Relaxed crystal structures

NbS3 (P-1), relaxed in r2SCAN:
{"group": "P-1", "cell": {"a": 5.031, "b": 6.772, "c": 9.474, "alpha": 89.83, "beta": 97.29, "gamma": 89.99}, "sites": [["Nb", "2i", 0.2838, 0.1492, 0.6421], ["Nb", "2i", 0.2863, 0.5968, 0.6505], ["S", "2i", 0.7601, 0.1337, 0.5425], ["S", "2i", 0.7648, 0.6144, 0.5612], ["S", "2i", 0.4774, 0.1241, 0.1963], ["S", "2i", 0.4689, 0.633, 0.1708], ["S", "2i", 0.8767, 0.1244, 0.1958], ["S", "2i", 0.868, 0.6325, 0.1682]]}

LaHBr (R-3m), relaxed in r2SCAN+D4:
{"group": "R-3m", "cell": {"a": 4.123, "c": 29.919}, "sites": [["La", "6c", 0, 0, 0.117], ["H", "6c", 0, 0, 0.1969], ["Br", "6c", 0, 0, 0.3864]]}

Cu2MoSe4 (I-42m), relaxed in r2SCAN+D4:
{"group": "I-42m", "cell": {"a": 5.51, "c": 10.804}, "sites": [["Cu", "4c", 0, 0.5, 0], ["Mo", "2a", 0, 0, 0], ["Se", "8i", 0.2438, 0.2438, 0.1299]]}

Ho2SeI2 (R-3m), relaxed in r2SCAN+D4:
{"group": "R-3m", "cell": {"a": 4.137, "c": 31.367}, "sites": [["Ho", "6c", 0, 0, 0.3795], ["Se", "3a", 0, 0, 0], ["I", "6c", 0, 0, 0.2238]]}
